Relaxed structures from a DFT study of AlCl3 adsorbed on amorphous SiO2 with 4.1 Si-CH3 per nm²

They can include metastable forms and reference structures, such as a clean host or a free molecule. Learned potentials proposed many of the starting structures, and made any amorphous part.

A slab (AlC6Cl3H24O54Si29), relaxed in r2SCAN+rVV10 with the first 34 atoms held:
117
Lattice="12.0481 0 0 -0.1842 12.0409 0 0 0 32" pbc="T T F"
H 6.495 8.504 5
H 1.397 2.37 5.221
H 5.891 4.253 5.189
H 11.44 11.547 5.236
O 0.269 11.591 5.618
O 0.771 2.226 5.933
O 8.161 3.645 6.092
H 10.633 4.226 6.212
Si 6.606 3.958 6.436
Si 6.571 8.685 6.449
Si 0.771 0.764 6.654
O 7.192 10.182 6.744
H 2.94 4.14 6.884
Si 9.444 3.98 7.027
O 5.941 2.668 7.147
O 7.549 7.546 7.092
O 5.076 8.57 7.086
O 2.237 0.405 7.21
O 6.488 5.182 7.481
O 9.145 0.083 7.704
O 11.695 0.874 7.784
O 9.067 5.368 7.81
O 3.884 10.753 7.875
O 9.703 2.679 7.951
Si 7.654 6.183 7.968
Si 7.948 10.878 8
Si 3.326 0.06 8.346
Si 10.2 1.178 8.301
Si 4.285 9.267 8.312
O 8.806 9.659 8.647
O 2.967 8.441 8.835
O 6.863 11.426 9.101
O 5.329 9.28 9.562
O 2.308 11.819 9.685
Si 2.993 4.307 8.335
O 2.998 5.902 8.483
O 4.471 1.162 8.66
Si 5.355 2.519 8.666
O 4.36 3.74 8.985
O 1.77 3.638 9.168
O 7.349 6.452 9.53
Si 2.848 7.031 9.598
O 6.512 2.627 9.811
O 10.332 1.084 9.902
Si 9.233 9.495 10.203
O 1.422 6.814 10.339
O 10.701 10.086 10.44
O 11.708 3.265 10.59
O 4.146 7.037 10.589
Si 1.278 3.348 10.688
O 9.07 7.981 10.711
Si 7.096 11.449 10.71
O 9.013 3.133 10.82
Si 10.437 2.328 10.941
Si 5.014 8.382 10.911
Si 7.563 2.412 11.031
Si 7.742 7.079 10.965
Si 2.042 0.336 11.129
O 7.891 0.837 11.075
O 8.195 10.352 11.089
O 1.984 1.964 11.205
O 0.377 11.846 11.409
O 6.453 7.948 11.502
O 1.662 4.6 11.679
Si 1.177 6.161 11.815
Si 11.454 10.616 11.769
O 5.873 11.193 11.753
O 4.051 9.253 11.884
O 8.103 5.991 12.076
O 0.304 9.342 12.196
O 2.876 11.698 12.213
O 10.725 1.765 12.413
O 7.045 2.741 12.536
O 11.738 6.202 12.468
O 1.969 7.221 12.784
Si 3.382 10.319 12.88
O 10.405 11.202 12.872
H 10.409 4.305 13.208
H 8.919 3.452 13.312
Si 1.158 8.549 13.322
Si 6.052 11.199 13.398
Si 10.301 0.659 13.524
Si 8.583 5.848 13.645
H 7.074 9.044 13.627
H 8.318 10.283 13.62
O 8.726 0.96 13.829
C 9.482 4.241 13.779
O 2.265 9.619 13.798
O 6.186 0.68 13.876
Si 7.333 1.825 13.897
Si 11.34 6.646 14.034
O 9.749 6.96 14.014
C 7.328 10.039 13.996
O 4.555 10.675 14.005
O 0.085 8.041 14.405
H 6.308 5.431 14.459
H 6.729 7.131 14.613
C 7.115 6.116 14.726
H 0.315 0.742 14.837
H 9.728 3.96 14.801
H -0.042 4.393 14.882
C 11.296 0.837 15.05
H 7.348 10.02 15.085
C -0.08 5.413 15.26
H 11.128 1.806 15.523
C 7.09 2.737 15.465
H 6.071 3.128 15.495
H 0.933 5.71 15.541
H 7.777 3.551 15.663
H 11.04 0.061 15.774
H 7.348 5.977 15.783
Al 4.18 10.51 15.895
H 11.368 5.418 16.173
Cl 4.101 8.416 16.165
Cl 2.447 11.672 16.198
H 7.171 2.002 16.27
Cl 5.854 11.364 16.875

A slab (AlC6Cl3H24O54Si29), relaxed in r2SCAN+rVV10 with the first 34 atoms held:
117
Lattice="12.0481 0 0 -0.1842 12.0409 0 0 0 32" pbc="T T F"
H 6.495 8.504 5
H 1.397 2.37 5.221
H 5.891 4.253 5.189
H 11.44 11.547 5.236
O 0.269 11.591 5.618
O 0.771 2.226 5.933
O 8.161 3.645 6.092
H 10.633 4.226 6.212
Si 6.606 3.958 6.436
Si 6.571 8.685 6.449
Si 0.771 0.764 6.654
O 7.192 10.182 6.744
H 2.94 4.14 6.884
Si 9.444 3.98 7.027
O 5.941 2.668 7.147
O 7.549 7.546 7.092
O 5.076 8.57 7.086
O 2.237 0.405 7.21
O 6.488 5.182 7.481
O 9.145 0.083 7.704
O 11.695 0.874 7.784
O 9.067 5.368 7.81
O 3.884 10.753 7.875
O 9.703 2.679 7.951
Si 7.654 6.183 7.968
Si 7.948 10.878 8
Si 3.326 0.06 8.346
Si 10.2 1.178 8.301
Si 4.285 9.267 8.312
O 8.806 9.659 8.647
O 2.967 8.441 8.835
O 6.863 11.426 9.101
O 5.329 9.28 9.562
O 2.308 11.819 9.685
Si 2.995 4.309 8.336
O 2.988 5.902 8.486
O 4.47 1.165 8.659
Si 5.356 2.52 8.668
O 4.364 3.746 8.983
O 1.774 3.636 9.169
O 7.329 6.459 9.526
Si 2.848 7.033 9.601
O 6.511 2.632 9.821
O 10.33 1.082 9.9
Si 9.229 9.493 10.201
O 1.424 6.822 10.352
O 10.71 10.052 10.422
O 11.706 3.274 10.579
O 4.147 7.035 10.588
Si 1.277 3.347 10.687
O 9.044 7.981 10.719
Si 7.104 11.454 10.712
O 9.021 3.14 10.823
Si 10.444 2.328 10.931
Si 4.977 8.406 10.922
Si 7.571 2.412 11.032
Si 7.704 7.099 10.954
Si 2.029 0.329 11.128
O 7.911 0.843 11.068
O 8.212 10.363 11.092
O 1.971 1.961 11.207
O 0.346 11.855 11.356
O 6.422 7.955 11.52
O 1.649 4.599 11.683
Si 11.468 10.603 11.737
O 5.889 11.204 11.745
Si 1.179 6.162 11.823
O 3.969 9.257 11.855
O 8.075 5.988 12.056
O 0.333 9.343 12.167
O 2.808 11.685 12.237
O 10.747 1.76 12.4
O 11.727 6.205 12.465
O 7.08 2.735 12.553
O 1.953 7.216 12.811
Si 3.379 10.327 12.931
O 10.425 11.177 12.855
H 10.462 4.289 13.179
H 8.985 3.407 13.288
Si 1.163 8.567 13.323
Si 5.993 11.183 13.409
Si 10.339 0.636 13.497
Si 8.632 5.807 13.573
C 9.53 4.216 13.739
H 7.057 9.05 13.741
H 8.3 10.295 13.715
O 8.776 0.944 13.831
O 2.241 9.628 13.849
O 6.226 0.667 13.916
Si 7.373 1.791 13.895
O 4.555 10.684 13.946
Si 11.342 6.663 14.023
O 9.732 6.941 14.01
C 7.296 10.065 14.061
Cl 3.886 4.611 14.413
H 6.503 5.133 14.355
H 6.659 6.952 14.373
O 0.05 8.072 14.385
C 7.108 5.998 14.663
H 0.379 0.7 14.769
H 9.771 3.967 14.771
H -0.018 4.424 14.892
C 11.366 0.808 15.008
H 7.271 10.091 15.153
C -0.077 5.444 15.264
H 11.223 1.782 15.48
C 7.187 2.692 15.483
H 0.932 5.754 15.545
H 6.152 3.023 15.585
Cl 4.398 7.92 15.642
H 11.113 0.038 15.74
H 7.849 3.531 15.666
Al 4.917 5.9 15.712
H 7.398 5.976 15.714
H 11.367 5.447 16.174
H 7.355 1.959 16.278
Cl 5.438 5.13 17.589
